Relaxed surfaces of Ta3AlC (Cmcm)

Miller indices refer to the conventional cell with roughly a = 3.2 Å, b = 11.0 Å, c = 8.5 Å. A slab's termination, or an adsorbate's site, needn't be the most stable one. Unless it was free, the lattice is the bulk crystal's, which may come from another functional.

A (001) slab (4 Al, 4 C and 12 Ta atoms), relaxed in r2SCAN with the first 10 atoms held:
20
Lattice="3.1657 0 0 1.5828 5.4852 0 0 0 30.1627" pbc="T T F"
Al 3.166 2.809 11.704
Ta 1.583 5.005 11.704
Ta 1.583 1.461 13.458
C 0 0 13.831
Ta 3.166 4.024 14.205
Ta 3.166 0.48 15.958
Al 1.583 2.676 15.958
Ta 3.166 4.024 17.712
C 0 0 18.085
Ta 1.583 1.461 18.459
Al 1.581 2.758 7.217
Ta 3.164 0.591 7.637
Ta 3.164 3.956 9.165
C 1.582 5.464 9.612
Ta 1.583 1.47 9.969
Al 3.165 2.794 20.202
Ta 1.583 5.037 20.224
Ta 1.583 1.424 21.936
C 3.165 0.028 22.51
Ta 3.165 4.061 22.585

A (130) slab (10 Al, 10 C and 30 Ta atoms), relaxed in r2SCAN:
50
Lattice="7.255 0 0 0 8.5081 0 0 0 25.5835" pbc="T T F"
Al 2.23 6.381 7.202
C 5.242 0.051 7.92
C 5.242 4.203 7.92
Ta 4.882 6.381 7.926
Ta 0.064 4.743 7.957
Ta 0.064 8.019 7.957
Al 1.045 2.127 8.095
Ta 3.167 0.373 8.239
Ta 3.167 3.881 8.239
Ta 5.614 2.127 8.506
Ta 2.633 6.381 9.982
Al 7.21 6.381 9.968
Ta 5.2 4.605 10.249
Ta 5.2 8.157 10.249
C 3.045 4.256 10.351
C 3.045 8.506 10.351
Ta 0.902 0.422 10.558
Ta 3.417 2.127 10.624
Ta 0.902 3.832 10.558
Al 6.11 2.127 11.095
Al 5.22 6.381 12.317
Ta 3.142 4.605 12.488
Ta 0.675 6.381 12.519
Ta 3.142 8.157 12.488
C 1.039 0 12.792
C 1.039 4.254 12.792
Ta 6.191 0.351 13.095
Ta 1.404 2.127 13.065
Ta 6.191 3.903 13.095
Al 4.113 2.127 13.267
Al 3.223 6.381 14.488
Ta 1.176 4.676 15.025
Ta 5.916 6.381 14.959
Ta 1.176 8.086 15.025
C 6.288 0.002 15.233
C 6.288 4.252 15.233
Ta 4.133 0.351 15.335
Ta 4.133 3.903 15.335
Al 2.123 2.127 15.616
Ta 6.7 2.127 15.601
Ta 3.719 6.381 17.078
Ta 6.167 4.627 17.345
Ta 6.167 8.135 17.345
Al 1.034 6.381 17.488
Ta 2.015 0.489 17.626
Ta 2.015 3.765 17.626
Ta 4.451 2.127 17.657
C 4.091 4.305 17.664
C 4.091 8.457 17.664
Al 7.103 2.127 18.381

A (010) slab (6 Al, 6 C and 18 Ta atoms), relaxed in r2SCAN:
30
Lattice="3.1657 0 0 0 8.5081 0 0 0 31.4882" pbc="T T F"
Al 0 6.381 7.421
Ta 1.583 4.647 8.867
Ta 1.583 8.116 8.867
Ta 0 2.127 9.813
C 0 4.259 10.242
C 0 8.504 10.242
Ta 0 6.381 10.724
Ta 1.583 0.372 11.692
Ta 1.583 3.882 11.692
Al 1.583 6.381 12.942
Al 0 2.127 13.054
Ta 0 4.63 14.292
Ta 0 8.132 14.292
Ta 1.583 2.127 15.259
C 1.583 0 15.744
C 1.583 4.254 15.744
Ta 1.583 6.381 16.23
Ta 0 0.376 17.196
Ta 0 3.878 17.196
Al 0 6.381 18.434
Al 1.583 2.127 18.546
Ta 1.583 4.626 19.796
Ta 1.583 8.137 19.796
Ta 0 2.127 20.764
C 0 0.004 21.246
C 0 4.25 21.246
Ta 0 6.381 21.675
Ta 1.583 0.392 22.621
Ta 1.583 3.862 22.621
Al 0 2.127 24.067

A (011) slab (8 Al, 8 C and 24 Ta atoms), relaxed in r2SCAN:
40
Lattice="3.1657 0 0 0 13.883 0 0 0 27.7581" pbc="T T F"
Ta 0 12.712 7.479
Ta 1.583 10.503 7.63
Al 1.583 0.743 8.594
Ta 0 2.972 8.633
Al 1.583 7.926 8.69
C 1.583 4.414 8.767
C 0 11.207 8.904
Ta 0 5.739 9.425
Ta 1.583 12.199 10.064
Ta 0 9.57 10.247
Ta 0 0.811 10.932
Ta 1.583 3.467 10.892
Ta 1.583 7.294 11.536
C 1.583 1.734 12.139
Al 0 5.204 12.208
C 0 8.642 12.217
Al 0 12.201 12.267
Ta 1.583 10.033 12.799
Ta 0 2.655 13.371
Ta 1.583 0.09 13.586
Ta 0 7.699 14.172
Ta 1.583 5.134 14.387
Ta 0 11.639 14.959
Al 1.583 2.585 15.55
Al 1.583 9.471 15.491
C 1.583 13.03 15.541
C 0 6.055 15.619
Ta 0 0.495 16.222
Ta 1.583 6.978 16.826
Ta 0 4.322 16.866
Ta 1.583 12.102 17.512
Ta 0 9.473 17.694
Ta 1.583 2.05 18.333
C 1.583 10.465 18.854
C 0 3.375 18.991
Ta 1.583 4.817 19.125
Al 0 13.746 19.068
Al 0 7.046 19.164
Ta 0 11.168 20.128
Ta 1.583 8.96 20.279

A (131) slab (10 Al, 10 C and 30 Ta atoms), relaxed in r2SCAN with the first 20 atoms held:
50
Lattice="7.255 0 0 2.072 8.8384 0 0 0 25.8739" pbc="T T F"
Ta 8.657 8.208 10.965
Ta 1.108 1.927 11.108
C 6.222 1.503 11.238
Al 4.099 8.143 11.197
Al 3.163 3.7 11.28
Ta 4.081 1.078 11.369
Ta 5.859 3.635 11.512
Ta 8.363 5.303 12.058
C 6.222 5.598 12.39
Ta 4.081 5.892 12.723
Ta 6.585 7.56 13.269
Ta 6.291 1.279 13.412
C 4.15 0.854 13.542
Al 2.027 7.495 13.501
Al 1.091 3.052 13.584
Ta 2.009 0.43 13.673
Ta 3.787 2.987 13.816
Ta 6.291 4.655 14.362
C 4.15 4.95 14.694
Ta 2.009 5.244 15.027
Ta 5.117 6.634 7.709
C 3.144 7.056 7.811
Al 4.144 0.152 8.315
Ta 8.422 7.457 8.316
Ta 1.526 0.111 8.785
C 1.035 2.188 8.782
Al 5.31 4.223 8.82
Ta 3.136 2.582 8.956
Ta 6.243 1.651 9.088
Ta 7.951 4.221 9.342
Ta 3.196 5.871 9.66
C 8.289 6.245 10.069
Ta 6.147 6.573 10.326
Ta 4.534 6.904 15.602
C 2.077 0.223 15.818
Ta 4.224 0.647 15.766
Al 6.247 2.465 15.773
Al 7.231 6.844 15.782
Ta 9.237 8.694 15.907
Ta 1.717 2.382 16.317
Ta 4.173 3.987 16.69
C 2.066 4.314 17.142
Ta 7.187 4.632 17.239
Ta 2.354 6.364 17.622
Ta 4.111 8.696 17.928
Ta 6.763 1.608 18.103
Ta 7.123 7.985 18.124
Al 5.054 6.126 18.304
C 1.988 8.409 18.284
Al 4.014 1.686 18.366

A (023) slab (10 Al, 10 C and 30 Ta atoms), relaxed in r2SCAN with the first 20 atoms held:
50
Lattice="3.1657 0 0 1.5828 18.5249 0 0 0 27.8388" pbc="T T F"
C 1.583 12.663 11.828
Al 3.166 9.309 12.488
Ta 1.583 0.414 12.678
Ta 1.583 4.368 12.748
Ta 3.166 13.79 12.831
C 3.166 5.837 13.088
Ta 1.583 16.409 13.345
Ta 1.583 7.307 13.427
Ta 1.583 11.26 13.497
Al 3.166 2.365 13.687
C 3.166 17.536 14.347
Al 1.583 14.182 15.008
Ta 3.166 5.287 15.198
Ta 3.166 9.24 15.268
Ta 3.166 0.138 15.35
C 1.583 10.71 15.607
Ta 1.583 2.757 15.864
Ta 3.166 12.179 15.946
Ta 3.166 16.133 16.016
Al 1.583 7.238 16.206
Al 1.583 18.256 7.292
Ta 3.166 8.971 7.735
C 1.583 14.746 7.986
Ta 3.166 13.288 8.118
Ta 1.583 6.792 8.242
Ta 3.166 16.173 8.391
Al 1.583 11.071 8.486
Ta 1.583 1.456 8.618
C 3.166 7.702 9.383
Al 1.583 4.372 9.698
Ta 1.583 14.138 10.243
Ta 1.583 18.015 10.235
Ta 1.583 8.893 10.338
C 1.583 0.977 10.619
Ta 3.166 11.541 10.774
Ta 3.166 2.485 10.962
Ta 3.166 6.286 10.964
Al 3.166 16.071 11.204
C 3.166 3.926 16.842
Al 1.583 0.594 17.631
Ta 1.583 10.065 17.685
Ta 1.583 5.028 17.849
Ta 1.583 14.123 17.801
Ta 1.583 16.968 18.145
C 3.166 15.517 18.249
Ta 3.166 2.653 18.439
Ta 3.166 7.613 18.382
Al 3.166 12.069 18.84
C 1.583 8.579 19.514
Ta 3.166 9.751 20.206
